Relaxed surfaces of Fe2N4O13 (C2)

Miller indices refer to the conventional cell with roughly a = 10.3 Å, b = 6.2 Å, c = 8.5 Å, beta = 123.3°. A slab's termination, or an adsorbate's site, needn't be the most stable one. Unless it was free, the lattice is the bulk crystal's, which may come from another functional.

A (110) slab (12 Fe, 24 N and 78 O atoms), relaxed in r2SCAN+rVV10+U with the first 50 atoms held:
114
Lattice="7.7867 0 0 4.7634 11.6189 0 0 0 29.3375" pbc="T T F"
O 5.936 4.616 11.626
N 4.749 4.997 11.565
O 4.425 10.426 11.626
N 11.024 10.806 11.565
O 3.382 1.848 12.076
O 9.657 7.657 12.076
O 8.681 5.704 12.226
O 7.17 11.513 12.226
O 3.87 4.443 12.256
O 10.145 10.252 12.256
N 2.997 0.847 12.75
N 9.272 6.656 12.75
Fe 4.035 2.965 13.776
O 2.038 3.715 13.825
Fe 10.31 8.774 13.776
O 8.314 9.525 13.825
O 5.671 2.285 13.941
O 4.159 8.095 13.941
O 3.234 0.869 13.97
O 9.509 6.679 13.97
N 8.761 3.275 14.276
N 7.249 9.084 14.276
O 8.592 2.041 14.506
O 7.806 4.028 14.533
O 7.08 7.85 14.506
O 6.294 9.837 14.533
O 4.679 4.916 14.641
O 10.954 10.725 14.641
Fe 6.673 2.291 15.411
Fe 5.161 8.1 15.411
N 5.406 5.032 15.648
N 11.681 10.842 15.648
O 3.461 2.757 15.833
O 9.736 8.567 15.833
O 7.265 0.351 16.052
O 5.753 6.161 16.052
O 5.815 4.045 16.301
O 4.303 9.854 16.301
O 5.016 1.434 16.632
N 3.829 1.814 16.571
O 3.504 7.243 16.632
N 10.104 7.624 16.571
O 8.737 4.475 17.082
O 7.225 10.284 17.082
O 7.761 2.521 17.232
O 6.249 8.331 17.232
O 2.95 1.26 17.262
O 9.225 7.069 17.262
N 8.352 3.474 17.756
N 6.84 9.283 17.756
O 5.665 0.165 5.3
O 4.154 5.984 5.299
N 5.928 0.268 6.453
N 4.417 6.085 6.453
O 6.55 1.282 6.962
O 5.038 7.098 6.964
O 4.111 5.191 7.339
O 10.385 10.996 7.342
Fe 6.487 0.473 8.836
Fe 4.975 6.285 8.836
O 4.496 1.411 8.933
O 2.983 7.221 8.935
O 6.526 5.409 9.012
O 5.016 11.219 9.012
N 3.453 0.849 9.294
N 9.727 6.657 9.294
O 2.398 1.495 9.464
O 7.161 2.353 9.546
O 9.671 5.415 9.531
O 8.671 7.302 9.464
O 5.65 8.164 9.547
O 8.159 11.227 9.531
Fe 7.662 5.524 10.358
Fe 6.151 11.333 10.358
N 7.875 2.461 10.572
N 6.364 8.271 10.573
O 5.873 0.11 10.801
O 4.361 5.919 10.801
O 8.25 3.585 10.955
O 6.74 9.395 10.956
O 8.234 1.472 11.245
O 6.722 7.281 11.247
O 3.299 5.021 18.827
Fe 9.404 5.606 18.787
O 9.574 10.83 18.827
Fe 7.892 11.416 18.787
O 1.14 0.47 18.959
O 8.604 3.49 18.975
O 6.094 4.543 19
O 7.415 6.28 18.959
O 7.092 9.3 18.975
O 4.583 10.352 19
N 6.45 5.652 19.418
N 4.939 11.461 19.417
O 3.857 1.812 19.651
O 10.132 7.621 19.651
O 7.259 0.363 20.342
Fe 4.189 4.802 20.336
O 5.747 6.172 20.342
Fe 10.464 10.611 20.336
N 4.62 1.894 20.637
N 10.895 7.704 20.637
O 8.915 5.385 20.815
O 7.403 11.194 20.816
O 5.017 3.031 21.022
O 11.291 8.84 21.023
O 5.013 0.899 21.268
O 3.501 6.709 21.268
O 2.754 4.079 21.548
O 9.029 9.889 21.548
N 9.33 4.515 21.649
N 7.818 10.324 21.649
O 8.621 4.107 22.525
O 7.109 9.917 22.525

A (20-1) slab (8 Fe, 16 N and 52 O atoms), relaxed in r2SCAN+rVV10+U:
76
Lattice="6.1542 0 0 -3.0771 7.1529 0 0 0 34.4742" pbc="T T F"
O 1.913 5.63 6.639
O 3.912 0.136 7.486
O -1.025 4.566 7.466
N 1.392 6.142 7.584
O 4.028 2.781 7.966
N -1.46 3.803 8.292
O 1.423 5.552 8.736
Fe 3.163 1.209 9.034
O 1.494 2.593 9.104
O -1.263 3.991 9.556
O -0.838 6.98 9.706
O 4.974 0.94 9.994
Fe -0.017 5.471 10.15
N 1.866 3.005 10.239
O 2.856 2.429 10.755
O 1.314 3.932 10.832
N 5.023 0.518 11.178
O 1.382 6.617 11.526
O -0.483 1.203 11.992
O -0.617 4.946 12.107
O -1.737 6.716 12.658
N -1.189 5.64 12.974
O 1.219 2.494 13.342
O 2.744 4.025 13.415
Fe 0.088 0.792 13.998
N 1.832 3.378 13.956
O 4.633 2.183 14.207
O -1.18 5.213 14.151
O 2.375 6.505 14.685
O 1.909 0.638 15.117
O 1.568 3.665 15.161
Fe 3.181 5.065 15.349
N 4.925 2.495 15.398
O -0.317 1.848 15.94
O 4.342 3.409 15.996
N 1.976 0.208 16.291
O -1.665 6.307 16.653
O 2.647 0.877 17.103
O 2.647 4.666 17.371
O 1.412 6.389 17.821
N 1.976 5.336 18.183
O 4.342 2.135 18.478
O -0.317 3.696 18.534
Fe 3.181 0.478 19.125
N -1.229 3.049 19.076
O 1.568 1.879 19.314
O 1.909 4.906 19.357
O -0.702 6.191 19.789
O 4.974 0.331 20.323
O 4.633 3.361 20.267
N 1.832 2.166 20.518
Fe 0.088 4.752 20.476
O 2.744 1.519 21.059
O 1.219 3.05 21.132
N 1.888 7.056 21.5
O 1.34 5.981 21.816
O 5.537 0.598 22.368
O -0.483 4.341 22.482
O -1.695 6.079 22.948
N -1.131 5.025 23.296
O 1.314 1.611 23.642
O 2.856 3.115 23.719
N 1.866 2.539 24.236
Fe -0.017 0.073 24.325
O -1.181 4.603 24.481
O 2.239 5.716 24.769
O 4.891 1.552 24.918
O 1.494 2.951 25.37
Fe 3.163 4.335 25.44
O -1.654 7.144 25.738
N 4.695 1.741 26.182
O 4.028 2.763 26.508
N -1.685 6.555 26.89
O 5.13 0.978 27.008
O -2.242 5.407 26.988
O -1.164 7.067 27.835

A (001) slab (8 Fe, 16 N and 52 O atoms), relaxed in r2SCAN+rVV10+U:
76
Lattice="6.1542 0 0 0 10.3084 0 0 0 29.5043" pbc="T T F"
O 3.628 4.957 7.238
O 0.547 10.106 7.241
N 4.326 4.743 8.176
O 5.592 5.042 8.206
N 1.245 9.894 8.179
O 2.511 10.197 8.209
O 3.928 4.201 9.268
O 0.849 9.349 9.27
O 5.846 2.328 9.403
O 2.773 7.481 9.399
O 4.631 0.568 9.659
O 1.555 5.723 9.657
N 4.989 1.676 10.055
Fe 5.882 4.362 10.084
N 1.916 6.829 10.053
Fe 2.803 9.514 10.086
O 4.534 2.225 11.105
O 1.464 7.379 11.105
O 2.277 0.392 11.301
O 1.198 3.372 11.293
O 5.358 5.548 11.301
O 4.276 8.526 11.295
N 1.971 3.907 12.123
N 5.05 9.063 12.122
O 1.962 5.131 12.357
O 5.039 10.287 12.356
Fe 3.261 1.167 12.554
Fe 0.188 6.324 12.553
O 2.797 3.214 12.747
O 5.881 8.373 12.743
O 5.957 4.465 13.788
O 2.886 9.624 13.791
O 1.782 1.118 14.105
O 4.52 1.945 14.102
O 4.869 6.277 14.104
O 1.453 7.104 14.096
N 5.105 5.081 14.448
N 2.03 10.234 14.451
N 5.105 1.413 15.057
N 2.03 6.569 15.053
O 4.869 0.217 15.4
O 4.52 4.549 15.402
O 1.782 5.376 15.399
O 1.453 9.698 15.408
O 5.957 2.029 15.716
O 2.886 7.179 15.714
O 2.797 3.28 16.757
O 5.881 8.43 16.761
Fe 3.261 5.327 16.95
Fe 0.188 0.17 16.951
O 1.962 1.363 17.148
O 5.039 6.515 17.148
N 1.971 2.587 17.382
N 5.05 7.739 17.383
O 5.358 0.946 18.204
O 1.198 3.122 18.211
O 2.277 6.102 18.203
O 4.276 8.276 18.209
O 4.534 4.269 18.399
O 1.464 9.424 18.4
Fe 5.882 2.132 19.421
N 4.989 4.818 19.449
Fe 2.803 7.289 19.419
N 1.916 9.973 19.451
O 1.555 0.772 19.847
O 4.631 5.926 19.845
O 5.846 4.166 20.101
O 2.773 9.322 20.105
O 3.928 2.293 20.236
O 0.849 7.454 20.234
O 5.592 1.452 21.298
N 4.326 1.751 21.329
O 2.511 6.606 21.295
N 1.245 6.909 21.326
O 3.628 1.537 22.267
O 0.547 6.696 22.263

A (11-1) slab (12 Fe, 24 N and 78 O atoms), relaxed in r2SCAN+rVV10+U with the first 56 atoms held:
114
Lattice="7.7867 0 0 1.8407 11.8638 0 0 0 31.2858" pbc="T T F"
O 2.451 0.801 11.796
O 3.371 6.733 11.796
O 3.327 3.648 11.973
O 4.247 9.579 11.973
O 7.111 1.187 12.603
O 8.031 7.119 12.603
O 1.381 5.25 12.759
O 2.301 11.182 12.759
N 3.917 3.716 13.058
N 4.838 9.648 13.058
N 7.838 0.399 13.242
N 8.758 6.331 13.242
O 4.302 4.822 13.54
O 5.223 10.754 13.54
O 4.155 2.699 13.731
O 5.075 8.63 13.731
O 0.399 0.664 14.411
O 1.319 6.596 14.411
O 6.591 3.483 14.91
O 7.512 9.415 14.91
O 1.725 2.875 15.007
O 2.646 8.807 15.007
Fe 4.955 3.987 15.395
Fe 5.876 9.919 15.395
O 5.936 0.755 15.635
O 6.857 6.687 15.635
Fe 7.593 2.245 15.704
Fe 8.514 8.177 15.704
O 3.87 0.131 15.827
O 4.791 6.062 15.827
N 4.749 1.011 15.924
N 1.894 3.731 15.925
N 5.669 6.943 15.924
N 2.815 9.663 15.925
O 2.959 4.348 16.055
O 3.879 10.28 16.055
O 4.381 2.139 16.324
O 5.302 8.071 16.324
O 0.939 3.918 16.698
O 1.86 9.85 16.698
O 0.895 0.832 16.875
O 1.815 6.764 16.875
O 5.599 4.304 17.505
O 6.52 10.236 17.505
O 6.735 2.435 17.661
O 7.656 8.367 17.661
N 1.485 0.901 17.96
N 2.406 6.833 17.96
N 6.326 3.516 18.144
N 7.247 9.448 18.144
O 1.87 2.007 18.443
O 2.791 7.939 18.443
O 2.643 5.815 18.633
O 3.564 11.747 18.633
O 6.674 3.781 19.313
O 7.594 9.713 19.313
O 5.059 0.428 6.807
O 5.979 6.356 6.809
N 5.49 0.528 7.912
N 6.41 6.457 7.913
O 5.777 1.661 8.469
O 6.696 7.591 8.469
O 6.638 5.465 8.693
O 7.557 11.399 8.692
O 0.348 0.348 9.954
O 1.268 6.279 9.954
Fe 6.422 0.795 10.221
O 4.128 5.579 10.155
Fe 7.343 6.727 10.221
O 5.048 11.51 10.155
O 0.777 3.543 10.638
O 1.698 9.475 10.637
O 6.495 2.866 10.7
O 7.416 8.797 10.7
N 7.34 3.76 10.86
Fe 2.196 5.142 10.926
N 8.261 9.692 10.86
Fe 3.116 11.074 10.926
N 3.404 0.552 11.021
N 4.325 6.484 11.021
O 4.477 1.16 11.107
O 5.398 7.091 11.107
O 6.932 4.871 11.266
O 7.853 10.803 11.265
O 4.146 0.772 19.616
O 5.067 6.704 19.616
Fe 2.545 1.203 20.313
O 4.365 3.916 20.28
Fe 3.465 7.135 20.313
O 5.286 9.848 20.28
O 6.962 -0.001 20.378
Fe 5.935 5.38 20.382
O 7.883 5.931 20.378
Fe 6.856 11.312 20.382
N 3.225 4.154 20.749
N 4.145 10.086 20.749
O 2.354 3.271 20.751
O 3.275 9.203 20.751
O 0.559 1.587 20.944
O 1.479 7.519 20.944
N 7.184 1.13 20.969
N 8.105 7.062 20.969
O 2.931 5.269 21.225
O 3.851 11.201 21.225
O 6.283 1.73 21.517
O 7.203 7.662 21.518
O 3.348 1.408 22.257
O 5.524 5.507 22.287
O 4.268 7.339 22.257
O 6.445 11.439 22.287
N 4.104 0.616 22.898
N 5.024 6.548 22.899
O 4.362 0.788 24.051
O 5.282 6.72 24.052

A (31-1) slab (16 Fe, 32 N and 104 O atoms), relaxed in r2SCAN+rVV10+U with the first 54 atoms held:
152
Lattice="7.7867 0 0 -0.1006 19.6195 0 0 0 27.7932" pbc="T T F"
O 4.159 9.184 11.415
O 0.216 18.993 11.415
O 3.87 5.183 11.83
O -0.073 14.993 11.83
O 7.08 9.261 12.026
O 3.136 19.071 12.026
O 1.723 7.981 12.163
O 5.566 17.79 12.163
O 0.46 2.092 12.547
O 4.303 11.901 12.547
Fe 1.318 0.129 12.677
Fe 5.161 9.939 12.677
O 5.893 0.746 12.801
O 1.949 10.555 12.801
O 3.382 2.86 12.999
O 7.225 12.669 12.999
O 2.038 5.358 13.55
O 4.679 6.807 13.639
O 5.882 15.168 13.55
O 0.735 16.617 13.639
N 6.261 0.311 13.917
Fe 4.035 4.688 13.891
N 2.317 10.121 13.917
Fe 0.091 14.498 13.891
O 0.019 5.988 14
O 3.862 15.798 14
O 2.406 1.256 14.125
N 2.997 2.343 14.089
O 6.249 11.066 14.125
N 6.84 12.153 14.089
O 7.448 0.015 14.164
N 0.974 5.209 14.163
O 5.753 8.598 14.217
O 3.504 9.824 14.164
N 4.817 15.019 14.163
O 1.81 18.407 14.217
O 5.671 4.187 14.38
N 5.406 7.421 14.446
O 1.727 13.997 14.38
N 1.462 17.231 14.446
O 5.382 0.187 14.794
O 1.438 9.997 14.794
O 0.805 4.265 14.99
O 4.648 14.075 14.99
O 3.234 2.985 15.127
O 7.077 12.794 15.127
O 5.815 6.905 15.512
O 1.871 16.715 15.512
Fe 6.673 4.943 15.641
Fe 2.729 14.752 15.641
O 3.461 5.559 15.766
O 7.304 15.369 15.766
O 0.95 7.673 15.964
O 4.793 17.483 15.964
O 4.225 2.842 5.03
O 0.281 12.651 5.03
O 5.081 4.665 5.887
O 1.137 14.475 5.887
N 4.473 3.525 5.971
N 0.529 13.335 5.971
O 4.165 3.212 7.186
O 0.221 13.022 7.186
O 2.982 5.734 7.527
O 6.825 15.544 7.527
O 5.618 6.898 7.69
O 1.674 16.708 7.69
Fe 5.02 4.948 7.903
Fe 1.076 14.758 7.903
O 0.905 6.159 7.968
O 4.748 15.969 7.968
N 1.942 5.474 8.138
N 5.785 15.284 8.138
O 6.535 4.234 8.544
O 2.591 14.044 8.544
N 6.105 7.603 8.638
N 2.161 17.413 8.638
O 5.969 8.799 8.654
O 2.025 18.609 8.654
O 1.853 4.533 8.979
O 5.696 14.343 8.979
Fe 7.637 5.143 9.573
O 6.741 7.022 9.59
Fe 3.693 14.952 9.573
O 2.797 16.832 9.59
O 4.36 5.558 9.8
O 0.417 15.368 9.8
O 1.92 7.91 10.029
O 5.763 17.719 10.029
O 4.481 0.475 10.524
O 0.538 10.285 10.524
O 7.096 1.882 10.67
O 3.153 11.691 10.67
N 4.76 5.238 10.948
N 0.816 15.048 10.948
O 2.479 1.157 10.979
O 6.322 10.966 10.979
O 0.41 3.692 11.132
O 0.978 6.247 11.102
N 1.523 7.343 11.098
Fe 2.492 9.66 11.063
O 4.253 13.502 11.132
O 4.821 16.056 11.103
N 5.366 17.152 11.098
Fe 6.335 19.469 11.063
N 3.411 0.365 11.16
O 5.945 5.004 11.217
N 7.254 10.175 11.16
O 2.001 14.814 11.217
N 0.053 2.549 11.436
N 3.896 12.358 11.436
O 6.316 1.759 16.647
O 2.372 11.568 16.647
O 3.847 0.528 16.773
O 7.69 10.338 16.773
N 3.954 5.395 16.928
Fe 1.758 9.381 16.857
N 0.01 15.205 16.928
Fe 5.601 19.191 16.857
O 1.795 1.123 16.979
O 3.474 8.914 16.994
O 5.638 10.933 16.979
O 7.317 18.724 16.994
O 5.123 4.891 17.066
O 0.067 6.041 17.13
N 0.66 7.112 17.068
O 1.179 14.701 17.066
O 3.91 15.851 17.13
N 4.503 16.922 17.068
O 7.336 3.587 17.199
O 3.393 13.397 17.199
N 2.741 0.376 17.276
N 6.584 10.186 17.276
N 7.068 2.403 17.402
N 3.124 12.213 17.402
O 3.315 5.719 17.903
O 7.158 15.529 17.903
O 1.004 7.735 18.093
O 6.334 9.263 18.13
O 4.847 17.545 18.093
O 2.39 19.072 18.13
Fe 4.343 9.777 18.253
Fe 0.399 19.587 18.253
O 7.598 1.862 18.425
O 3.655 11.671 18.425
O 5.514 0.274 18.919
O 1.571 10.084 18.919
O 3.409 9.341 19.904
O 7.252 19.15 19.904
N 2.132 9.644 19.967
N 5.975 19.454 19.967
O 1.557 9.523 21.006
O 5.4 19.332 21.006

A (010) slab (16 Fe, 32 N and 104 O atoms), relaxed in r2SCAN+rVV10+U with the first 60 atoms held:
152
Lattice="10.3084 0 0 0.8933 14.2779 0 0 0 27.8355" pbc="T T F"
O 0 0 11.272
O 5.601 7.139 11.272
O 2.803 1.676 11.534
O 2.797 5.463 11.534
O 8.404 8.815 11.534
O 8.398 12.602 11.534
O 9.199 2.562 11.654
O 6.711 4.577 11.654
O 4.491 9.701 11.654
O 2.003 11.715 11.654
Fe 0.767 1.391 12.075
Fe 4.834 5.748 12.075
Fe 6.368 8.53 12.075
Fe 10.435 12.887 12.075
O 1.512 3.026 13.224
O 4.089 4.113 13.224
O 7.113 10.165 13.224
O 9.69 11.252 13.224
O 2.012 0.058 13.356
O 3.589 7.081 13.356
O 7.613 7.197 13.356
O 9.19 14.22 13.356
O 5.809 2.8 13.55
O 10.1 4.339 13.55
O 1.102 9.939 13.55
O 5.392 11.478 13.55
N 4.631 3.176 13.824
N 0.969 3.963 13.824
N 10.232 10.315 13.824
N 6.57 11.102 13.824
N 8.726 0.959 13.939
O 9.928 1.308 13.887
O 5.981 5.831 13.887
N 7.183 6.18 13.939
N 4.019 8.098 13.939
O 5.221 8.447 13.887
O 1.274 12.97 13.887
N 2.475 13.319 13.939
O 5.154 0 14.349
O 0.447 7.139 14.349
O 7.958 1.676 14.611
O 7.952 5.463 14.611
O 3.25 8.815 14.611
O 3.244 12.602 14.611
O 4.045 2.562 14.732
O 1.556 4.577 14.732
O 9.645 9.701 14.732
O 7.157 11.715 14.732
Fe 5.921 1.391 15.152
Fe 9.988 5.748 15.152
Fe 1.213 8.53 15.152
Fe 5.281 12.887 15.152
O 6.666 3.026 16.301
O 9.243 4.113 16.301
O 1.959 10.165 16.301
O 4.536 11.252 16.301
O 7.166 0.058 16.434
O 8.743 7.081 16.434
O 2.458 7.197 16.434
O 4.036 14.22 16.434
O 6.465 3.496 6.112
O 9.445 3.643 6.112
O 1.757 10.635 6.113
O 4.737 10.782 6.113
N 6.314 2.851 7.096
N 9.595 4.288 7.096
N 1.607 9.99 7.096
N 4.888 11.427 7.096
O 7.228 2.06 7.585
O 8.682 5.079 7.585
O 2.52 9.199 7.586
O 3.974 12.218 7.586
O 5.231 2.85 7.795
O 0.37 4.289 7.795
O 10.831 9.989 7.795
O 5.971 11.428 7.795
O 5.155 0 8.242
O 0.446 7.139 8.242
Fe 5.963 1.37 9.021
Fe 9.946 5.769 9.021
Fe 1.255 8.509 9.021
Fe 5.239 12.908 9.021
O 6.716 2.947 10.237
O 9.193 4.192 10.237
O 2.009 10.086 10.237
O 4.485 11.331 10.237
O 7.232 0.068 10.263
O 8.677 7.071 10.263
O 2.525 7.207 10.262
O 3.969 14.21 10.262
O 0.656 2.923 10.508
O 4.944 4.216 10.508
O 6.257 10.062 10.509
O 10.545 11.355 10.509
O 4.72 1.325 10.708
O 0.881 5.814 10.708
O 10.321 8.463 10.708
O 6.482 12.954 10.708
N 3.527 0.959 10.816
N 9.774 3.242 10.786
N 6.135 3.897 10.786
N 2.074 6.18 10.816
N 9.128 8.098 10.817
N 5.067 10.381 10.786
N 1.427 11.036 10.786
N 7.675 13.319 10.817
O 0 0 17.038
N 3.587 0.949 17.027
O 4.781 1.291 16.977
O 0.632 2.919 17.01
N 9.674 3.174 16.996
N 6.235 3.965 16.996
O 4.969 4.219 17.01
O 0.82 5.848 16.977
N 2.014 6.19 17.027
O 5.601 7.139 17.038
N 9.188 8.088 17.027
O 10.382 8.43 16.977
O 6.233 10.058 17.009
N 4.967 10.312 16.995
N 1.527 11.104 16.995
O 10.569 11.358 17.009
O 6.421 12.987 16.977
N 7.615 13.329 17.027
O 2.812 1.664 17.712
O 8.926 2.474 17.652
O 6.983 4.665 17.652
O 2.789 5.475 17.712
O 8.413 8.803 17.712
O 4.219 9.612 17.651
O 2.275 11.804 17.651
O 8.389 12.614 17.712
Fe 0.857 1.168 18.064
Fe 4.743 5.971 18.064
Fe 6.458 8.307 18.064
Fe 10.345 13.109 18.064
O 8.402 0.235 19.233
O 7.507 6.904 19.233
O 3.695 7.374 19.234
O 2.799 14.043 19.234
O 10.187 1.429 19.768
O 5.722 5.71 19.768
O 5.48 8.567 19.768
O 1.014 12.849 19.768
N 8.927 1.156 19.938
N 6.982 5.982 19.938
N 4.22 8.295 19.938
N 2.274 13.121 19.938
O 8.295 1.763 20.75
O 7.614 5.376 20.75
O 3.588 8.903 20.75
O 2.906 12.514 20.75
